Relaxed structures from a DFT study of interstitial H in amorphous In-Ga-Zn oxide (In:Ga:Zn = 2:1:1)

They can include metastable forms and reference structures, such as a clean host or a free molecule. Learned potentials proposed many of the starting structures, and made any amorphous part.

A periodic cell (Ga18HIn36O99Zn18, charge +1), relaxed in r2SCAN:
172
Lattice="12.999 0 0 0 12.999 0 0 0 12.999" pbc="T T T"
O 5.548 9.966 0.006
Zn 0.856 1.091 0.082
O 1.41 2.925 0.127
O 7.618 7.25 0.053
In 7.496 9.303 0.055
In 6.616 0.438 0.175
In 10.234 4.585 0.278
O 9.588 9.45 0.342
O 7.882 11.731 0.402
O 0.689 10.262 0.485
In 3.484 2.511 0.633
In 0.545 4.689 0.81
O 10.82 12.254 0.811
In 6.5 3.663 0.903
O 8.325 4.835 0.877
In 2.367 11.666 0.879
In 10.556 1.294 0.953
O 4.525 4.33 1.105
In 0.078 8.188 1.129
O 5.38 1.641 1.31
O 11.688 3.334 1.451
O 12.338 6.237 1.564
O 8.484 0.991 1.72
Ga 8.011 6.505 1.678
Zn 3.793 8.006 1.737
Zn 5.506 10.768 1.747
O 0.717 12.828 1.66
In 12.275 11.228 1.871
O 1.926 7.765 2.02
Ga 8.338 12.127 2.179
O 9.681 6.873 2.346
O 3.829 11.854 2.284
O 7.565 8.984 2.364
In 9.712 9.04 2.392
O 11.826 9.231 2.417
O 3.009 1.955 2.748
O 1.653 4.803 2.737
O 6.58 12.03 2.78
Zn 4.766 0.689 2.947
O 7.146 3.724 2.932
O 6.607 6.492 2.903
O 4.818 9.163 2.905
O 11.012 1.26 3.036
Zn 1.555 0.685 3.115
O 9.603 11.195 3.116
Ga 11.848 2.883 3.257
In 11.343 6.223 3.412
Ga 1.745 6.566 3.408
In 8.012 1.974 3.531
Ga 6.339 8.279 3.58
Ga 2.159 3.338 3.703
O 0.516 2.355 3.949
Zn 3.802 10.653 3.851
O 12.525 11.378 4.037
Ga 6.901 5.092 4.112
O 11.208 4.301 4.164
O 6.074 1.386 4.314
O 0.15 6.85 4.262
O 3.231 6.836 4.428
In 10.749 12.724 4.415
O 9.9 8.796 4.536
O 8.608 0.185 4.635
O 1.866 0.019 4.898
O 2.533 9.721 4.879
Zn 11.588 9.748 4.868
O 4.545 12.133 4.875
Zn 8.947 10.462 4.97
In 6.592 12.351 4.991
O 9.061 2.819 5.141
O 2.891 3.632 5.332
O 5.609 4.603 5.321
O 8.221 5.808 5.256
O 7.122 10.332 5.3
O 5.928 7.869 5.35
Zn 3.805 5.331 5.456
In 1.129 11.069 5.503
Zn 0.396 1.233 5.619
Zn 5.478 2.683 5.625
O 10.917 6.467 5.777
Zn 9.246 7.511 5.811
In 9.959 4.527 5.912
In 3.716 8.284 5.947
O 10.452 11.216 5.906
Ga 3.432 0.01 5.998
Ga 12.677 7.078 6.031
O 11.656 0.661 6.097
O 12.73 8.91 6.177
H 12.38 3.317 6.406
In 8.55 1.344 6.473
Zn 6.752 6.472 6.533
O 4.236 1.48 6.777
Ga 6.693 9.438 6.848
O 7.096 12.803 7.042
O 6.894 2.466 7.104
Zn 2.646 2.76 7.071
O 11.783 3.555 7.128
O 0.726 6.167 7.188
O 3.787 6.421 7.161
O 2.672 11.832 7.17
O 1.15 1.628 7.293
O 7.999 8.082 7.256
O 4.92 9.436 7.257
O 0.051 11.437 7.282
Ga 11.282 12.147 7.359
O 9.037 4.401 7.768
O 2.347 8.877 7.79
Zn 0.496 9.552 7.844
O 9.822 0.52 7.861
O 6.381 5.449 8.079
Zn 11.387 1.859 8.162
Ga 7.277 3.855 8.239
In 5.727 0.959 8.362
O 2.568 4.085 8.508
O 7.296 10.335 8.513
In 1.295 12.921 8.519
In 0.038 4.766 8.56
In 4.489 4.88 8.585
In 2.267 6.952 8.556
In 3.618 10.456 8.558
O 10.35 10.966 8.641
In 8.504 12.073 8.632
O 12.213 0.247 9.052
O 5.384 2.991 9.148
O 4.792 12.149 9.206
O 11.206 5.507 9.251
In 8.352 8.713 9.387
Ga 9.683 4.468 9.529
O 12.923 9.203 9.597
O 10.474 2.718 9.747
O 7.336 0.41 9.771
O 2.575 1.054 9.801
Ga 11.265 9.883 9.799
O 1.979 11.347 9.846
O 0.358 3.208 9.894
O 0.868 6.257 9.911
O 7.956 3.635 9.972
Zn 5.321 7.588 9.993
O 3.944 6.287 10.076
O 10.252 8.391 10.13
O 7.154 7.301 10.279
O 4.851 9.464 10.28
In 2.347 3 10.35
In 6.242 11.182 10.499
Ga 11.584 12.847 10.723
In 8.687 1.804 10.815
In 11.373 6.729 10.9
Zn 5.902 3.251 10.98
In 3.468 12.626 11.004
O 9.754 12.936 11.001
O 8.042 10.214 11.076
O 2.387 8.461 11.161
O 11.745 11.042 11.227
In 11.902 2.956 11.294
O 9.437 5.576 11.261
In 0.993 10.05 11.271
Ga 1.408 6.961 11.507
O 3.905 3.391 11.617
Ga 7.657 6.087 11.61
O 5.397 12.553 11.81
O 6.201 4.992 11.922
O 12.3 1.01 11.986
Ga 4.046 9.175 12.005
O 11.974 4.892 12.144
O 12.791 7.801 12.064
O 7.083 2.255 12.242
O 3.041 10.765 12.175
In 9.695 11.232 12.301
O 10.004 2.61 12.43
In 4.126 5.521 12.39
O 2.01 5.697 12.634
O 2.724 0.526 12.82
O 4.325 7.564 12.962

A periodic cell (Ga18HIn36O99Zn18, charge +1), relaxed in HSE06:
172
Lattice="12.999 0 0 0 12.999 0 0 0 12.999" pbc="T T T"
O 5.559 9.957 0.008
In 6.587 0.45 0.146
Zn 0.849 1.085 0.093
O 7.649 7.253 0.053
In 7.495 9.298 0.054
In 10.195 4.494 0.25
O 1.389 2.906 0.307
O 9.551 9.503 0.359
O 0.698 10.268 0.449
O 7.881 11.805 0.402
In 3.47 2.51 0.638
In 0.548 4.708 0.809
O 10.852 12.287 0.797
In 6.493 3.66 0.914
O 8.321 4.829 0.88
In 2.371 11.673 0.858
In 10.527 1.3 1.016
O 4.528 4.317 1.079
In 0.081 8.191 1.099
O 5.372 1.636 1.296
O 11.6 3.307 1.48
O 12.366 6.242 1.57
Ga 8.038 6.503 1.674
Zn 3.773 7.993 1.726
O 0.737 12.802 1.669
O 8.496 1.017 1.774
Zn 5.503 10.757 1.753
In 12.283 11.23 1.858
O 1.907 7.773 2.02
Ga 8.314 12.154 2.191
O 11.81 9.248 2.322
O 3.817 11.831 2.266
O 9.685 6.895 2.372
O 7.565 8.986 2.37
In 9.713 9.057 2.396
O 1.647 4.822 2.746
O 3.022 1.954 2.76
O 6.567 12.032 2.793
Zn 4.778 0.683 2.945
O 7.154 3.723 2.93
O 6.625 6.485 2.887
O 4.81 9.15 2.893
Zn 1.561 0.696 3.114
O 11.044 1.234 3.074
O 9.588 11.216 3.107
Ga 11.841 2.875 3.277
In 11.348 6.199 3.386
Ga 1.718 6.581 3.413
In 8.005 1.984 3.562
Ga 6.327 8.262 3.555
Ga 2.156 3.345 3.683
Zn 3.802 10.655 3.845
O 0.517 2.363 3.949
O 12.508 11.342 4.042
Ga 6.899 5.094 4.105
O 11.207 4.302 4.173
O 6.085 1.39 4.319
O 0.118 6.857 4.26
O 3.195 6.854 4.442
In 10.747 12.711 4.433
O 9.895 8.82 4.539
O 8.603 0.184 4.654
O 1.86 0.009 4.897
O 2.549 9.741 4.908
Zn 8.932 10.483 4.943
O 4.541 12.158 4.854
Zn 11.559 9.764 4.965
In 6.581 12.365 5.006
O 9.065 2.812 5.159
O 2.895 3.639 5.304
O 5.607 4.6 5.3
O 8.214 5.806 5.254
O 5.918 7.869 5.322
O 7.119 10.367 5.337
Zn 3.807 5.338 5.429
In 1.126 11.074 5.486
Zn 0.397 1.233 5.62
Zn 5.48 2.683 5.63
O 10.898 6.456 5.789
Zn 9.243 7.517 5.801
In 9.946 4.531 5.905
In 3.735 8.29 5.941
O 10.434 11.226 5.925
Ga 3.427 0.007 5.996
Ga 12.655 7.056 6.031
O 11.665 0.644 6.106
O 12.711 8.875 6.219
H 12.398 3.364 6.427
In 8.541 1.335 6.479
Zn 6.753 6.492 6.527
O 4.247 1.467 6.773
Ga 6.706 9.47 6.873
Zn 2.653 2.761 7.028
O 6.9 2.466 7.111
O 11.792 3.564 7.146
O 3.82 6.42 7.143
O 7.09 12.81 7.053
O 0.712 6.13 7.17
O 2.682 11.83 7.171
O 1.179 1.609 7.285
O 7.99 8.1 7.259
O 4.931 9.428 7.263
O 0.063 11.417 7.263
Ga 11.296 12.142 7.371
O 9.059 4.394 7.769
O 2.367 8.859 7.804
O 9.815 0.526 7.855
Zn 0.517 9.537 7.858
Zn 11.382 1.848 8.142
O 6.407 5.434 8.061
Ga 7.303 3.85 8.235
In 5.735 0.957 8.364
O 2.636 4.08 8.461
In 2.286 6.91 8.491
O 7.315 10.348 8.531
In 3.625 10.457 8.545
In 1.302 12.906 8.505
In 0.001 4.799 8.585
In 4.53 4.886 8.581
In 8.514 12.088 8.646
O 10.351 10.974 8.65
O 12.215 0.222 9.025
O 5.387 2.981 9.162
O 4.804 12.141 9.201
O 11.194 5.527 9.298
In 8.347 8.722 9.398
Ga 9.693 4.452 9.528
O 12.926 9.249 9.619
O 10.502 2.721 9.748
O 7.346 0.424 9.764
O 2.574 1.032 9.789
Ga 11.257 9.889 9.818
O 1.995 11.347 9.837
O 0.406 3.272 9.916
O 0.92 6.266 9.864
O 7.98 3.615 9.962
Zn 5.319 7.595 9.995
O 3.962 6.278 10.059
O 10.24 8.396 10.131
In 2.403 2.989 10.253
O 7.157 7.309 10.28
O 4.843 9.463 10.286
In 6.231 11.168 10.499
Ga 11.583 12.84 10.706
In 8.692 1.795 10.813
Zn 5.893 3.251 10.991
In 11.292 6.723 10.959
In 3.469 12.625 10.996
O 9.754 12.936 10.979
O 8.022 10.223 11.09
O 2.366 8.467 11.23
O 11.708 11.048 11.238
In 11.932 2.936 11.277
O 9.416 5.562 11.275
In 1.018 10.069 11.262
Ga 1.391 6.952 11.476
O 3.866 3.384 11.616
Ga 7.641 6.094 11.613
O 5.396 12.553 11.784
O 12.372 1.006 11.901
O 6.191 4.998 11.915
Ga 4.045 9.174 12.011
O 12.759 7.735 12.059
O 11.944 4.843 12.168
O 3.061 10.779 12.168
O 7.088 2.263 12.25
In 9.684 11.27 12.318
O 10.017 2.541 12.418
In 4.111 5.513 12.381
O 1.998 5.688 12.606
O 2.719 0.529 12.804
O 4.327 7.553 12.954

A periodic cell (Ga18HIn36O99Zn18, charge -1), relaxed in r2SCAN:
172
Lattice="12.999 0 0 0 12.999 0 0 0 12.999" pbc="T T T"
O 4.341 7.602 0.021
In 7.503 9.355 0.018
O 5.565 10.002 0.091
In 6.609 0.449 0.204
Zn 0.835 1.187 0.163
O 9.581 9.51 0.357
O 7.888 11.755 0.401
In 3.487 2.554 0.554
O 0.71 10.321 0.568
In 0.535 4.666 0.768
O 10.818 12.291 0.83
In 6.502 3.719 0.878
In 10.628 1.356 0.957
O 8.293 4.912 0.976
In 2.386 11.764 0.991
O 4.519 4.359 1.07
In 0.117 8.212 1.173
O 5.362 1.679 1.287
O 12.071 3.111 1.401
O 12.434 6.25 1.582
O 8.498 0.996 1.708
Ga 7.974 6.663 1.68
O 0.69 12.911 1.709
Zn 3.823 8.046 1.802
Zn 5.493 10.763 1.847
In 12.273 11.264 1.902
O 1.957 7.783 2.06
Ga 8.387 12.141 2.18
O 9.719 6.906 2.273
O 7.593 8.803 2.346
In 9.738 9.055 2.4
O 11.838 9.245 2.426
O 3.9 11.912 2.382
O 2.881 1.935 2.629
O 1.673 4.75 2.715
O 6.659 11.958 2.827
Zn 4.623 0.804 2.901
O 7.048 3.668 2.916
O 6.575 6.475 2.923
O 4.825 9.195 2.99
O 11.029 1.268 3.053
O 9.623 11.178 3.126
Ga 11.953 2.859 3.229
Zn 1.358 0.685 3.34
In 11.341 6.191 3.366
Ga 1.768 6.517 3.385
In 7.924 1.928 3.507
Ga 6.314 8.262 3.629
Ga 2.2 3.304 3.704
O 11.122 4.255 4.008
Zn 3.724 10.806 4.035
O 0.545 2.378 4.112
Ga 6.961 5.056 4.083
O 12.506 11.364 4.058
O 5.954 1.329 4.271
O 0.173 6.778 4.255
O 3.256 6.768 4.412
In 10.785 12.751 4.447
O 8.585 0.164 4.612
O 9.89 8.799 4.553
O 2.153 12.594 4.636
Zn 11.553 9.775 4.89
O 2.554 9.622 4.975
Zn 8.924 10.473 4.989
In 6.541 12.312 4.994
O 8.968 2.823 5.082
O 3.185 3.474 5.225
O 8.276 5.783 5.209
O 7.103 10.259 5.333
O 5.718 4.627 5.366
Zn 3.884 5.278 5.416
O 5.913 7.858 5.418
O 4.597 11.907 5.356
Zn 5.358 2.667 5.59
In 1.113 11.021 5.563
O 10.942 6.406 5.723
Zn 9.277 7.453 5.79
In 10.031 4.414 5.904
O 10.417 11.237 5.931
Ga 12.667 7.091 5.989
In 3.687 8.187 6.024
Ga 3.269 0.021 6.122
O 11.78 0.573 6.093
Zn 0.032 2.067 6.1
O 12.729 8.917 6.157
In 8.533 1.346 6.43
Zn 6.8 6.348 6.513
H 0.942 3.607 6.729
O 4.261 1.456 6.817
Ga 6.686 9.29 6.848
O 1.6 1.131 6.896
O 6.871 2.444 7.045
O 11.574 3.284 6.993
O 7.13 12.79 7.024
Zn 2.598 2.788 7.072
O 3.692 6.292 7.138
O 2.633 11.661 7.243
O 0.593 6.287 7.306
O 8.058 8.007 7.253
O 0.024 11.338 7.37
Ga 11.318 12.173 7.358
O 8.973 4.44 7.742
O 5.019 8.974 7.656
O 9.794 0.523 7.834
O 2.354 8.788 7.873
Zn 0.51 9.458 7.879
O 6.368 5.437 8.115
Ga 7.231 3.807 8.216
In 12.923 4.512 8.188
In 5.723 0.935 8.315
Zn 11.173 1.891 8.27
O 7.307 10.297 8.466
In 8.494 12.034 8.544
In 1.286 12.836 8.535
O 2.617 4.026 8.61
In 2.209 6.822 8.595
In 3.614 10.402 8.624
In 4.492 4.857 8.659
O 10.364 11 8.656
O 12.208 0.297 9.037
O 5.428 2.96 9.126
O 11.236 5.43 9.158
O 4.753 12.17 9.199
In 8.386 8.711 9.37
Ga 9.632 4.509 9.491
Zn 5.227 7.84 9.499
O 12.893 9.11 9.638
O 7.343 0.32 9.774
O 10.409 2.759 9.848
O 0.279 3.186 9.777
Ga 11.275 9.915 9.798
O 2.43 1.032 9.892
O 7.918 3.557 9.935
O 1.953 11.304 9.93
O 0.821 6.262 10.045
O 3.952 6.409 10.011
O 10.298 8.379 10.092
O 7.001 7.443 10.187
O 4.845 9.606 10.355
In 2.228 2.999 10.466
In 6.272 11.281 10.471
In 11.746 6.827 10.58
Ga 11.624 12.896 10.733
In 8.678 1.799 10.841
Zn 5.922 3.243 10.958
In 3.432 12.618 11.044
O 9.799 12.993 11.045
O 9.268 5.616 11.098
O 8.072 10.263 11.052
O 2.449 8.526 11.212
O 11.781 11.076 11.216
In 11.931 3.033 11.305
In 0.98 10.039 11.364
Ga 7.521 6.222 11.462
O 3.943 3.43 11.563
Ga 1.509 7.021 11.576
O 5.385 12.604 11.813
O 6.193 5.022 11.877
O 12.297 1.065 12.002
O 11.901 4.996 12.116
O 12.891 7.907 12.097
Ga 4.094 9.225 12.059
O 7.092 2.269 12.259
O 3.054 10.811 12.302
In 9.708 11.282 12.304
In 4.162 5.585 12.36
O 10.01 2.706 12.489
O 1.419 3.004 12.737
O 2.057 5.737 12.698
O 2.714 0.575 12.866
In 10.021 4.786 12.968
O 7.631 7.294 12.971

A periodic cell (Ga18HIn36O99Zn18, charge -1), relaxed in HSE06:
172
Lattice="12.999 0 0 0 12.999 0 0 0 12.999" pbc="T T T"
O 4.325 7.596 0.009
In 7.495 9.357 0.012
O 5.567 9.99 0.101
In 6.589 0.456 0.173
Zn 0.827 1.209 0.203
O 9.544 9.556 0.372
O 7.877 11.807 0.409
In 3.497 2.544 0.554
O 0.72 10.322 0.551
In 0.527 4.642 0.76
O 10.859 12.307 0.813
In 6.525 3.713 0.881
O 8.31 4.921 0.94
In 10.619 1.353 1.006
In 2.385 11.768 0.973
O 4.549 4.335 1.067
In 0.104 8.199 1.153
O 5.365 1.664 1.277
O 12.159 2.994 1.423
O 12.465 6.238 1.592
O 8.514 1.005 1.75
Ga 8.002 6.659 1.664
O 0.706 12.887 1.724
Zn 3.793 8.038 1.789
Zn 5.479 10.746 1.863
In 12.286 11.258 1.895
O 1.929 7.782 2.061
Ga 8.35 12.16 2.2
O 9.718 6.928 2.31
O 11.817 9.256 2.345
O 7.589 8.811 2.35
In 9.731 9.069 2.406
O 3.874 11.894 2.379
O 2.896 1.938 2.638
O 1.672 4.743 2.719
O 6.633 11.962 2.844
Zn 4.644 0.79 2.895
O 7.102 3.675 2.898
O 6.598 6.465 2.901
O 4.81 9.171 2.979
O 11.025 1.256 3.091
O 9.601 11.194 3.119
Ga 11.974 2.832 3.246
Zn 1.386 0.687 3.337
In 11.342 6.16 3.341
Ga 1.737 6.512 3.378
In 7.935 1.934 3.526
Ga 6.3 8.238 3.599
Ga 2.203 3.303 3.707
O 11.124 4.237 3.989
Zn 3.707 10.817 4.046
O 0.561 2.37 4.133
Ga 6.969 5.054 4.07
O 12.487 11.328 4.064
O 5.971 1.344 4.269
O 0.147 6.761 4.256
O 3.215 6.777 4.419
In 10.779 12.736 4.457
O 8.575 0.165 4.632
O 9.877 8.818 4.558
O 2.128 12.602 4.669
O 2.551 9.641 5.01
Zn 11.523 9.785 4.968
Zn 8.906 10.488 4.969
In 6.527 12.332 5.01
O 8.972 2.821 5.098
O 3.178 3.483 5.229
O 8.267 5.775 5.211
O 5.712 4.628 5.33
O 4.581 11.95 5.332
Zn 3.884 5.286 5.396
O 5.909 7.869 5.394
O 7.096 10.304 5.368
Zn 5.359 2.669 5.594
In 1.1 11.034 5.564
O 10.926 6.382 5.723
Zn 9.267 7.446 5.773
In 10.036 4.405 5.902
O 10.399 11.248 5.944
Ga 12.648 7.06 5.991
In 3.688 8.189 6.015
Ga 3.258 0.027 6.143
O 11.782 0.556 6.093
Zn 0.038 2.047 6.11
O 12.699 8.877 6.187
In 8.516 1.349 6.431
Zn 6.793 6.356 6.502
O 4.267 1.453 6.824
H 0.937 3.622 6.753
Ga 6.68 9.304 6.847
O 1.603 1.131 6.929
O 6.875 2.455 7.05
O 11.572 3.28 7.002
O 7.111 12.811 7.036
Zn 2.603 2.793 7.076
O 3.712 6.296 7.123
O 8.041 8.02 7.247
O 0.576 6.272 7.319
O 2.63 11.666 7.26
O 0.021 11.315 7.369
Ga 11.323 12.184 7.36
O 5.008 8.997 7.634
O 9.776 0.543 7.827
O 8.998 4.45 7.753
O 2.357 8.777 7.894
Zn 0.517 9.436 7.88
O 6.375 5.416 8.096
Ga 7.259 3.806 8.216
In 12.915 4.495 8.193
In 5.72 0.946 8.325
Zn 11.151 1.892 8.28
O 7.31 10.311 8.469
In 8.482 12.051 8.529
In 1.283 12.828 8.546
O 2.66 4.018 8.619
In 2.233 6.796 8.559
In 3.608 10.404 8.624
O 10.352 11.043 8.648
In 4.516 4.855 8.667
O 12.206 0.289 9.027
O 5.435 2.954 9.134
O 11.264 5.46 9.19
O 4.745 12.173 9.2
In 8.352 8.723 9.366
Ga 9.653 4.526 9.496
Zn 5.211 7.85 9.498
O 12.82 9.052 9.624
O 7.349 0.311 9.779
O 0.314 3.218 9.794
Ga 11.242 9.957 9.786
O 2.42 1.012 9.908
O 10.433 2.784 9.868
O 7.936 3.517 9.923
O 1.924 11.284 9.931
O 0.868 6.294 10.03
O 3.95 6.413 9.98
O 10.263 8.421 10.053
O 6.989 7.452 10.18
O 4.838 9.616 10.349
In 11.856 7.004 10.395
In 2.256 2.983 10.46
In 6.266 11.29 10.457
Ga 11.638 12.893 10.734
In 8.698 1.793 10.848
Zn 5.936 3.246 10.96
In 3.423 12.61 11.05
O 9.815 12.993 11.049
O 9.219 5.596 11.071
O 8.046 10.278 11.064
O 2.445 8.541 11.236
O 11.795 11.072 11.197
In 11.964 3.01 11.308
In 0.976 10.031 11.373
Ga 7.501 6.236 11.459
O 3.949 3.425 11.568
Ga 1.539 7.015 11.582
O 5.378 12.601 11.795
O 6.182 5.032 11.87
O 12.354 1.059 11.957
O 12.909 7.896 12.081
Ga 4.097 9.232 12.056
O 11.911 4.901 12.181
O 7.106 2.272 12.267
O 3.064 10.821 12.297
In 9.686 11.317 12.329
In 4.165 5.567 12.389
O 10.014 2.656 12.505
O 2.067 5.726 12.697
O 1.464 3.004 12.76
O 2.714 0.571 12.87
In 9.99 4.748 12.873
O 7.644 7.305 12.965

A periodic cell (Ga18HIn36O99Zn18, charge -1), relaxed in r2SCAN:
172
Lattice="12.999 0 0 0 12.999 0 0 0 12.999" pbc="T T T"
O 7.616 7.259 0.017
O 4.327 7.597 0.018
In 7.49 9.318 0.033
Zn 0.861 1.113 0.122
O 5.558 9.982 0.081
In 6.604 0.445 0.204
In 10.167 4.663 0.245
O 9.566 9.479 0.365
O 7.886 11.754 0.394
O 0.72 10.279 0.545
In 3.465 2.564 0.573
In 0.583 4.676 0.816
O 10.788 12.242 0.845
In 10.584 1.3 0.942
In 6.491 3.707 0.907
O 8.31 4.86 1.007
In 2.408 11.741 0.984
O 4.514 4.372 1.054
In 0.13 8.189 1.166
O 5.362 1.69 1.284
O 11.82 3.323 1.394
O 12.411 6.236 1.583
O 8.495 0.984 1.723
Ga 7.982 6.608 1.704
O 0.69 12.856 1.681
Zn 3.811 8.019 1.803
Zn 5.505 10.764 1.822
In 12.279 11.23 1.885
O 1.955 7.729 2.066
Ga 8.401 12.113 2.17
O 9.726 6.87 2.283
O 7.602 8.803 2.367
In 9.743 9.032 2.408
O 11.843 9.224 2.415
O 3.907 11.899 2.385
O 2.809 1.879 2.554
O 1.721 4.723 2.719
O 6.688 11.902 2.828
Zn 4.587 0.87 2.91
O 6.57 6.469 2.937
O 11.076 1.261 3.002
O 7.022 3.667 2.982
O 4.826 9.18 2.976
O 9.636 11.163 3.137
Ga 11.939 2.891 3.21
Zn 1.329 0.725 3.284
In 11.358 6.213 3.399
Ga 1.782 6.474 3.42
In 7.975 1.943 3.524
Ga 6.32 8.258 3.628
Ga 2.389 3.329 3.799
O 0.531 2.386 4.04
Zn 3.792 10.734 3.996
H 4.101 3.167 4.118
O 11.149 4.277 4.051
Ga 6.896 5.072 4.137
O 12.528 11.358 4.05
O 6.013 1.268 4.245
O 0.178 6.809 4.263
In 10.792 12.746 4.42
O 3.259 6.778 4.453
O 8.625 0.178 4.619
O 9.926 8.764 4.562
O 2.144 12.741 4.679
Zn 11.59 9.764 4.919
O 2.556 9.67 4.984
Zn 8.969 10.441 5.002
In 6.598 12.296 4.974
O 9.071 2.81 5.097
O 8.238 5.768 5.259
O 4.648 11.848 5.327
O 5.621 4.7 5.429
O 5.915 7.891 5.421
O 7.152 10.264 5.355
Zn 5.379 2.694 5.451
Zn 3.719 5.235 5.534
In 1.145 11.109 5.532
O 2.313 3.913 5.58
O 10.947 6.4 5.769
Zn 9.261 7.43 5.805
In 10.121 4.405 5.944
O 10.451 11.236 5.929
Zn 0.026 2.06 5.963
Ga 12.689 7.059 6.018
In 3.701 8.207 6.018
Ga 3.387 0.002 6.051
O 11.703 0.63 6.079
O 12.707 8.88 6.208
In 8.561 1.36 6.448
Zn 6.734 6.365 6.525
O 4.243 1.507 6.728
Ga 6.701 9.313 6.864
O 1.443 1.339 7.027
O 6.857 2.467 6.992
O 11.891 3.385 7.046
O 7.149 12.806 7.021
Zn 2.652 2.792 7.139
O 3.74 6.358 7.21
O 2.656 11.772 7.232
O 0.686 6.214 7.26
O 8.055 8.02 7.277
O 0.045 11.4 7.322
Ga 11.32 12.205 7.353
O 9.046 4.298 7.745
O 5.029 9.014 7.653
O 9.822 0.573 7.875
O 2.361 8.84 7.852
Zn 0.515 9.521 7.854
O 6.393 5.434 8.143
Ga 7.247 3.804 8.192
In 5.733 0.958 8.279
Zn 11.288 1.947 8.25
In 12.95 4.683 8.435
O 7.322 10.325 8.489
In 1.294 12.901 8.529
O 2.558 4.069 8.629
In 2.225 6.894 8.616
In 3.628 10.441 8.591
In 8.519 12.066 8.565
In 4.486 4.868 8.664
O 10.384 11.018 8.658
O 12.217 0.302 9.056
O 5.417 2.963 9.115
O 11.156 5.499 9.189
O 4.783 12.187 9.171
In 8.381 8.716 9.386
Ga 9.629 4.475 9.535
Zn 5.262 7.824 9.539
O 12.947 9.221 9.63
O 7.34 0.358 9.758
O 10.435 2.745 9.846
O 0.268 3.183 9.841
Ga 11.293 9.917 9.802
O 2.48 1.066 9.878
O 7.918 3.586 9.938
O 1.991 11.347 9.906
O 0.76 6.254 9.972
O 3.973 6.4 10.044
O 10.29 8.408 10.123
O 7.04 7.415 10.233
O 4.833 9.594 10.347
In 2.225 3.01 10.485
In 6.277 11.266 10.458
Ga 11.594 12.884 10.729
In 8.671 1.799 10.835
In 11.486 6.739 10.801
Zn 5.915 3.245 10.96
In 3.454 12.628 11.024
O 9.771 12.975 11.043
O 8.057 10.242 11.069
O 9.358 5.602 11.204
O 2.404 8.483 11.201
O 11.755 11.076 11.239
In 1.012 10.066 11.338
In 11.91 2.997 11.357
Ga 7.583 6.178 11.511
Ga 1.411 6.99 11.531
O 3.93 3.427 11.572
O 5.394 12.58 11.808
O 6.212 5.007 11.889
O 12.272 1.028 12.035
Ga 4.077 9.201 12.047
O 11.918 4.963 12.139
O 12.809 7.847 12.094
O 7.081 2.259 12.252
In 4.161 5.594 12.337
O 3.049 10.789 12.28
In 9.696 11.245 12.296
O 9.984 2.658 12.484
O 2.033 5.706 12.624
O 2.728 0.55 12.841
O 1.371 2.969 12.802
